Relaxed surfaces of ScGaNiCu (F-43m)

Miller indices refer to the conventional cell with roughly a = 6.0 Å. A slab's termination, or an adsorbate's site, needn't be the most stable one. Unless it was free, the lattice is the bulk crystal's, which may come from another functional.

A (110) slab (7 Cu, 7 Ga, 7 Ni and 7 Sc atoms), relaxed in r2SCAN:
28
Lattice="4.2867 0 0 0 6.0622 0 0 0 27.76" pbc="T T F"
Sc 0 0.112 7.202
Ga 0 3.029 7.489
Cu 2.143 4.42 7.484
Ni 2.143 1.744 7.584
Ni 0 4.749 9.297
Ga 2.143 0.026 9.472
Cu 0 1.427 9.512
Sc 2.143 3.085 9.664
Ni 2.143 1.466 11.723
Ga 0 2.96 11.74
Sc 0 5.983 11.657
Cu 2.143 4.491 11.861
Cu 0 1.359 13.88
Sc 2.143 2.925 13.88
Ni 0 4.541 13.88
Ga 2.143 6.016 13.88
Cu 2.143 4.491 15.899
Ni 2.143 1.466 16.037
Ga 0 2.96 16.019
Sc 0 5.983 16.103
Sc 2.143 3.085 18.095
Cu 0 1.427 18.248
Ga 2.143 0.026 18.288
Ni 0 4.749 18.463
Ni 2.143 1.744 20.176
Ga 0 3.029 20.271
Cu 2.143 4.42 20.276
Sc 0 0.112 20.558

A (111) slab (4 Cu, 4 Ga, 4 Ni and 4 Sc atoms), relaxed in r2SCAN with the first 6 atoms held:
16
Lattice="4.2867 0 0 -2.1433 3.7123 0 0 0 28.0251" pbc="T T F"
Cu 2.143 1.237 11.825
Ga 0 0 12.7
Ni 0 2.475 13.575
Sc 2.143 1.237 14.45
Cu 0 0 15.325
Ga 0 2.475 16.2
Sc 0 0 7.419
Cu 0 2.475 8.317
Ga 2.143 1.237 9.191
Ni 0 0 9.894
Sc 0 2.475 10.93
Ni 2.143 1.237 16.947
Sc 0 0 18.024
Ga 2.143 1.237 19.759
Cu 0 2.475 19.859
Ni 0 0 20.337

A (331) slab (8 Cu, 8 Ga, 8 Ni and 8 Sc atoms), relaxed in r2SCAN with the first 12 atoms held:
32
Lattice="4.2867 0 0 2.1433 9.3425 0 0 0 25.6785" pbc="T T F"
Ni 2.143 8.359 10.927
Sc 4.287 6.884 11.275
Cu 2.143 5.409 11.622
Ga 4.287 3.934 11.97
Ni 2.143 2.459 12.318
Sc 4.287 0.983 12.665
Cu 4.287 8.851 13.013
Ga 2.143 7.376 13.361
Ni 4.287 5.901 13.708
Sc 2.143 4.425 14.056
Cu 4.287 2.95 14.404
Ga 2.143 1.475 14.752
Cu 2.143 4.304 7.606
Ga 4.287 2.951 7.924
Sc 4.287 0.045 8.348
Ni 2.143 1.668 8.338
Ni 4.287 5.223 8.915
Cu 4.287 7.81 8.878
Ga 2.143 6.42 9.149
Sc 2.143 3.544 9.913
Cu 4.287 1.863 10.244
Ga 2.143 0.462 10.523
Ni 4.287 0.225 15.23
Sc 4.287 7.888 15.376
Cu 2.143 6.35 15.764
Ga 4.287 4.918 16.204
Ni 2.143 3.515 16.472
Sc 4.287 2.108 17.019
Cu 2.143 0.394 17.133
Ga 2.143 8.319 17.44
Ni 4.287 6.991 17.639
Sc 2.143 5.412 18.158

A (210) slab (16 Cu, 16 Ga, 16 Ni and 16 Sc atoms), relaxed in r2SCAN with the first 20 atoms held:
64
Lattice="6.0622 0 0 0 13.5556 0 0 0 25.7445" pbc="T T F"
Cu 1.516 3.389 11.517
Ni 4.547 3.389 11.517
Ni 1.516 10.167 11.517
Cu 4.547 10.167 11.517
Sc 0 1.356 12.194
Ga 3.031 1.356 12.194
Ga 0 8.133 12.194
Sc 3.031 8.133 12.194
Ni 1.516 6.1 12.872
Cu 4.547 6.1 12.872
Cu 1.516 12.878 12.872
Ni 4.547 12.878 12.872
Ga 0 4.067 13.55
Sc 3.031 4.067 13.55
Sc 0 10.844 13.55
Ga 3.031 10.844 13.55
Ni 1.516 2.033 14.228
Cu 4.547 2.033 14.228
Cu 1.516 8.811 14.228
Ni 4.547 8.811 14.228
Cu 1.249 2.617 7.58
Ni 4.82 1.989 7.719
Cu 5.429 4.392 7.939
Ga 3.141 0.283 8.072
Ga 0.123 6.785 8.234
Sc 0.24 13.521 8.201
Sc 3.366 6.473 8.271
Cu 2.235 11.505 8.251
Ni 1.547 4.872 8.896
Ni 4.553 11.696 8.977
Sc 0.12 9.7 9.279
Sc 3.22 2.958 9.367
Ga 3.12 9.507 9.483
Ga 0.04 2.648 9.651
Cu 1.542 7.52 10.087
Ni 4.635 7.68 10.102
Cu 4.474 0.663 10.168
Ni 1.638 0.853 10.201
Sc 5.922 5.422 10.738
Sc 2.889 12.17 10.738
Ga 2.954 5.458 10.922
Ga 6.019 12.234 10.873
Ga 5.985 13.52 14.822
Ga 2.988 6.744 14.871
Sc 2.891 0 15.006
Sc 5.92 6.808 15.007
Ni 4.669 4.569 15.544
Cu 1.443 4.759 15.576
Ni 1.604 11.297 15.642
Cu 4.573 11.457 15.657
Ga 3.071 2.774 16.093
Ga 0.089 9.47 16.261
Sc 0.189 2.464 16.378
Sc 3.151 9.278 16.466
Ni 4.578 0.55 16.848
Ni 1.522 7.282 16.767
Sc 3.271 5.456 17.544
Cu 5.266 7.473 17.493
Ga 3.154 12.193 17.511
Sc 0.335 12.504 17.473
Ga 0.11 5.139 17.672
Cu 2.398 1.03 17.806
Ni 1.789 3.433 18.025
Cu 4.28 2.805 18.165
